Relaxed surfaces of ScCd15 (P4/mmm)

Miller indices refer to the conventional cell with roughly a = 6.2 Å, c = 8.8 Å. A slab's termination, or an adsorbate's site, needn't be the most stable one. Unless it was free, the lattice is the bulk crystal's, which may come from another functional.

A (101) slab (30 Cd and 2 Sc atoms), relaxed in RPBE with the first 16 atoms held:
32
Lattice="6.467 0 0 0 11.2028 0 0 0 22.8559" pbc="T T F"
Cd 0 1.868 10.118
Cd 3.233 1.868 10.118
Cd 1.595 4.696 10.111
Cd 4.872 4.696 10.111
Sc 0 7.47 10.118
Cd 3.233 7.47 10.118
Cd 1.595 10.244 10.125
Cd 4.872 10.244 10.125
Cd 1.595 8.402 12.731
Cd 4.872 8.402 12.731
Cd 0 0.002 12.758
Cd 3.233 0.002 12.758
Cd 1.595 2.805 12.786
Cd 4.872 2.805 12.786
Cd 0 5.603 12.758
Cd 3.233 5.603 12.758
Cd 3.233 9.328 7.106
Cd 0 3.685 7.225
Cd 1.645 0.907 7.282
Cd 4.822 0.907 7.282
Cd 3.233 3.729 7.28
Cd 1.658 6.529 7.496
Cd 4.809 6.529 7.496
Cd 0 9.376 7.532
Sc 0 3.735 15.283
Cd 0 9.34 15.513
Cd 3.233 9.359 15.455
Cd 1.604 0.984 15.588
Cd 4.863 0.984 15.588
Cd 3.233 3.717 15.586
Cd 1.609 6.47 15.587
Cd 4.858 6.47 15.587

A (101) slab (30 Cd and 2 Sc atoms), relaxed in RPBE with the first 16 atoms held:
32
Lattice="6.467 0 0 0 11.2028 0 0 0 22.8559" pbc="T T F"
Cd 3.233 9.328 5.856
Cd 1.645 0.907 6.032
Cd 4.822 0.907 6.032
Cd 0 3.685 5.975
Cd 3.233 3.729 6.03
Cd 1.658 6.529 6.246
Cd 4.809 6.529 6.246
Cd 0 9.376 6.282
Cd 0 1.868 8.868
Cd 3.233 1.868 8.868
Cd 1.595 4.696 8.861
Cd 4.872 4.696 8.861
Sc 0 7.47 8.868
Cd 3.233 7.47 8.868
Cd 1.595 10.244 8.875
Cd 4.872 10.244 8.875
Cd 0 5.568 11.526
Cd 1.611 8.358 11.499
Cd 4.856 8.358 11.499
Cd 1.656 2.755 11.619
Cd 4.811 2.755 11.619
Cd 3.233 5.572 11.624
Cd 0 11.193 11.601
Cd 3.233 11.157 11.634
Sc 0 3.701 14.063
Cd 0 9.289 14.296
Cd 3.233 9.293 14.293
Cd 1.606 0.952 14.443
Cd 4.861 0.952 14.443
Cd 1.602 6.432 14.405
Cd 4.865 6.432 14.405
Cd 3.233 3.691 14.466

A (101) slab (30 Cd and 2 Sc atoms), relaxed in RPBE with the first 16 atoms held:
32
Lattice="6.467 0 0 0 11.2028 0 0 0 22.8559" pbc="T T F"
Cd 1.604 0.984 6.018
Cd 4.863 0.984 6.018
Cd 3.233 3.717 6.019
Cd 1.609 6.47 6.019
Cd 4.858 6.47 6.019
Cd 0 9.34 6.093
Cd 3.233 9.359 6.151
Sc 0 3.735 6.323
Cd 0 0.002 8.848
Cd 3.233 0.002 8.848
Cd 1.595 2.805 8.82
Cd 4.872 2.805 8.82
Cd 0 5.603 8.848
Cd 3.233 5.603 8.848
Cd 1.595 8.402 8.875
Cd 4.872 8.402 8.875
Cd 3.233 1.914 11.509
Cd 1.589 4.709 11.54
Cd 4.878 4.709 11.54
Sc 0 7.499 11.544
Cd 3.233 7.531 11.501
Cd 1.624 10.288 11.54
Cd 4.843 10.288 11.54
Cd 0 1.888 11.634
Cd 1.661 6.555 14.138
Cd 4.806 6.555 14.138
Cd 0 9.406 14.115
Cd 1.656 0.927 14.41
Cd 4.811 0.927 14.41
Cd 3.233 3.75 14.374
Cd 0 3.717 14.47
Cd 3.233 9.339 14.54

A (101) slab with H added as an adsorbate (30 Cd, 1 H and 2 Sc atoms), relaxed in RPBE with the first 16 atoms held:
33
Lattice="6.467 0 0 0 11.2028 0 0 0 22.8559" pbc="T T F"
Cd 3.233 9.328 5.856
Cd 1.645 0.907 6.032
Cd 4.822 0.907 6.032
Cd 0 3.685 5.975
Cd 3.233 3.729 6.03
Cd 1.658 6.529 6.246
Cd 4.809 6.529 6.246
Cd 0 9.376 6.282
Cd 0 1.868 8.868
Cd 3.233 1.868 8.868
Cd 1.595 4.696 8.861
Cd 4.872 4.696 8.861
Sc 0 7.47 8.868
Cd 3.233 7.47 8.868
Cd 1.595 10.244 8.875
Cd 4.872 10.244 8.875
Cd 1.605 2.899 11.547
Cd 4.835 2.901 11.544
Cd 6.457 0.251 11.589
Cd 1.517 5.89 11.575
Cd 4.928 5.893 11.574
Cd 1.615 8.8 11.555
Cd 4.829 8.803 11.557
Cd 3.221 0.244 11.66
Sc 6.45 4.389 13.922
Cd 3.217 4.3 14.016
Cd 1.716 7.134 14.388
Cd 4.719 7.133 14.393
Cd 6.448 9.897 14.418
Cd 1.564 1.572 14.478
Cd 4.874 1.573 14.472
Cd 3.218 9.948 14.483
H 6.456 6.02 15.091

A (101) slab with H added as an adsorbate (30 Cd, 1 H and 2 Sc atoms), relaxed in RPBE with the first 16 atoms held:
33
Lattice="6.467 0 0 0 11.2028 0 0 0 22.8559" pbc="T T F"
Cd 1.604 0.984 6.018
Cd 4.863 0.984 6.018
Cd 3.233 3.717 6.019
Cd 1.609 6.47 6.019
Cd 4.858 6.47 6.019
Cd 0 9.34 6.093
Cd 3.233 9.359 6.151
Sc 0 3.735 6.323
Cd 0 0.002 8.848
Cd 3.233 0.002 8.848
Cd 1.595 2.805 8.82
Cd 4.872 2.805 8.82
Cd 0 5.603 8.848
Cd 3.233 5.603 8.848
Cd 1.595 8.402 8.875
Cd 4.872 8.402 8.875
Cd 1.667 10.276 11.443
Cd 4.8 10.276 11.443
Cd 3.233 1.894 11.549
Cd 1.58 4.674 11.494
Cd 4.887 4.674 11.494
Cd 3.233 7.464 11.548
Cd 0 1.838 11.597
Sc 0 7.489 11.745
H 0 7.771 13.772
Cd 0 9.79 13.956
Cd 1.749 6.263 14.155
Cd 4.718 6.263 14.155
Cd 3.233 9.301 14.341
Cd 1.684 0.961 14.494
Cd 4.783 0.961 14.494
Cd 0 3.629 14.474
Cd 3.233 3.582 14.465

A (101) slab with H added as an adsorbate (30 Cd, 1 H and 2 Sc atoms), relaxed in RPBE with the first 16 atoms held:
33
Lattice="6.467 0 0 0 11.2028 0 0 0 22.8559" pbc="T T F"
Cd 3.233 9.328 5.856
Cd 1.645 0.907 6.032
Cd 4.822 0.907 6.032
Cd 0 3.685 5.975
Cd 3.233 3.729 6.03
Cd 1.658 6.529 6.246
Cd 4.809 6.529 6.246
Cd 0 9.376 6.282
Cd 0 1.868 8.868
Cd 3.233 1.868 8.868
Cd 1.595 4.696 8.861
Cd 4.872 4.696 8.861
Sc 0 7.47 8.868
Cd 3.233 7.47 8.868
Cd 1.595 10.244 8.875
Cd 4.872 10.244 8.875
Cd 0 5.618 11.504
Cd 1.604 8.417 11.506
Cd 4.863 8.417 11.506
Cd 3.233 11.179 11.51
Cd 0 0.075 11.637
Cd 1.63 2.836 11.603
Cd 4.836 2.836 11.603
Cd 3.233 5.656 11.587
Sc 0 3.768 14.14
Cd 1.726 1.016 14.318
Cd 4.741 1.016 14.318
Cd 3.233 3.888 14.313
Cd 3.233 9.295 14.283
Cd 0 9.447 14.303
Cd 1.569 6.546 14.386
Cd 4.898 6.546 14.386
H 0 2.074 15.169

A (101) slab with H added as an adsorbate (30 Cd, 1 H and 2 Sc atoms), relaxed in RPBE with the first 16 atoms held:
33
Lattice="6.467 0 0 0 11.2028 0 0 0 22.8559" pbc="T T F"
Cd 3.233 9.328 5.856
Cd 1.645 0.907 6.032
Cd 4.822 0.907 6.032
Cd 0 3.685 5.975
Cd 3.233 3.729 6.03
Cd 1.658 6.529 6.246
Cd 4.809 6.529 6.246
Cd 0 9.376 6.282
Cd 0 1.868 8.868
Cd 3.233 1.868 8.868
Cd 1.595 4.696 8.861
Cd 4.872 4.696 8.861
Sc 0 7.47 8.868
Cd 3.233 7.47 8.868
Cd 1.595 10.244 8.875
Cd 4.872 10.244 8.875
Cd 4.82 8.396 11.433
Cd 1.615 8.412 11.487
Cd 6.427 11.192 11.542
Cd 3.17 0.028 11.556
Cd 4.791 2.763 11.566
Cd 0.091 5.609 11.577
Cd 3.298 5.59 11.594
Cd 1.545 2.852 11.692
Sc 4.94 4.591 14.133
Cd 6.428 7.485 14.181
Cd 6.322 1.632 14.348
Cd 3.255 7.331 14.33
Cd 1.592 10.189 14.291
Cd 4.685 10.151 14.259
Cd 3.204 1.89 14.389
Cd 1.82 4.659 14.543
H 0.043 4.394 15.314

A (101) slab with O added as an adsorbate (30 Cd, 1 O and 2 Sc atoms), relaxed in RPBE with the first 16 atoms held:
33
Lattice="6.467 0 0 0 11.2028 0 0 0 22.8559" pbc="T T F"
Cd 3.233 9.328 5.856
Cd 1.645 0.907 6.032
Cd 4.822 0.907 6.032
Cd 0 3.685 5.975
Cd 3.233 3.729 6.03
Cd 1.658 6.529 6.246
Cd 4.809 6.529 6.246
Cd 0 9.376 6.282
Cd 0 1.868 8.868
Cd 3.233 1.868 8.868
Cd 1.595 4.696 8.861
Cd 4.872 4.696 8.861
Sc 0 7.47 8.868
Cd 3.233 7.47 8.868
Cd 1.595 10.244 8.875
Cd 4.872 10.244 8.875
Cd 4.878 2.802 11.497
Cd 0.157 5.669 11.497
Cd 1.675 8.42 11.498
Cd 4.888 8.46 11.466
Cd 3.242 0.021 11.572
Cd 0.022 0.074 11.56
Cd 1.682 2.866 11.637
Cd 3.392 5.543 11.858
Sc 6.223 3.813 14.221
Cd 1.598 0.957 14.27
Cd 4.987 6.776 14.287
Cd 3.261 9.316 14.255
Cd 0.101 9.43 14.288
Cd 4.81 0.758 14.456
Cd 1.651 6.552 14.451
Cd 2.74 3.767 14.96
O 4.876 3.04 15.205

A (101) slab with O added as an adsorbate (30 Cd, 1 O and 2 Sc atoms), relaxed in RPBE with the first 16 atoms held:
33
Lattice="6.467 0 0 0 11.2028 0 0 0 22.8559" pbc="T T F"
Cd 3.233 9.328 5.856
Cd 1.645 0.907 6.032
Cd 4.822 0.907 6.032
Cd 0 3.685 5.975
Cd 3.233 3.729 6.03
Cd 1.658 6.529 6.246
Cd 4.809 6.529 6.246
Cd 0 9.376 6.282
Cd 0 1.868 8.868
Cd 3.233 1.868 8.868
Cd 1.595 4.696 8.861
Cd 4.872 4.696 8.861
Sc 0 7.47 8.868
Cd 3.233 7.47 8.868
Cd 1.595 10.244 8.875
Cd 4.872 10.244 8.875
Cd 4.826 8.417 11.449
Cd 3.191 0.002 11.521
Cd 6.453 0.025 11.545
Cd 1.601 8.411 11.487
Cd 4.828 2.785 11.63
Cd 0.039 5.611 11.552
Cd 1.599 2.842 11.678
Cd 3.239 5.581 11.66
Cd 6.465 7.431 14.205
Cd 4.77 10.126 14.244
Cd 3.269 1.742 14.299
Sc 5.104 4.534 14.312
Cd 3.258 7.324 14.324
Cd 1.659 10.106 14.295
Cd 0.011 1.52 14.5
Cd 2.086 4.546 14.936
O 6.441 3.786 15.319

A (101) slab (30 Cd and 2 Sc atoms), relaxed in RPBE with the first 16 atoms held:
32
Lattice="6.467 0 0 0 11.2028 0 0 0 22.8559" pbc="T T F"
Cd 3.233 9.328 5.856
Cd 1.645 0.907 6.032
Cd 4.822 0.907 6.032
Cd 0 3.685 5.975
Cd 3.233 3.729 6.03
Cd 1.658 6.529 6.246
Cd 4.809 6.529 6.246
Cd 0 9.376 6.282
Cd 0 1.868 8.868
Cd 3.233 1.868 8.868
Cd 1.595 4.696 8.861
Cd 4.872 4.696 8.861
Sc 0 7.47 8.868
Cd 3.233 7.47 8.868
Cd 1.595 10.244 8.875
Cd 4.872 10.244 8.875
Cd 0.022 5.599 11.522
Cd 1.586 8.422 11.524
Cd 4.849 8.408 11.48
Cd 6.453 0.046 11.626
Cd 1.616 2.813 11.569
Cd 4.836 2.787 11.551
Cd 3.219 5.64 11.592
Cd 3.21 11.199 11.572
Sc 4.828 4.675 14.033
Cd 1.609 4.719 14.313
Cd 1.613 10.217 14.321
Cd 4.79 10.25 14.304
Cd 3.229 1.956 14.384
Cd 3.237 7.408 14.384
Cd 6.423 7.418 14.351
Cd 6.407 1.918 14.46
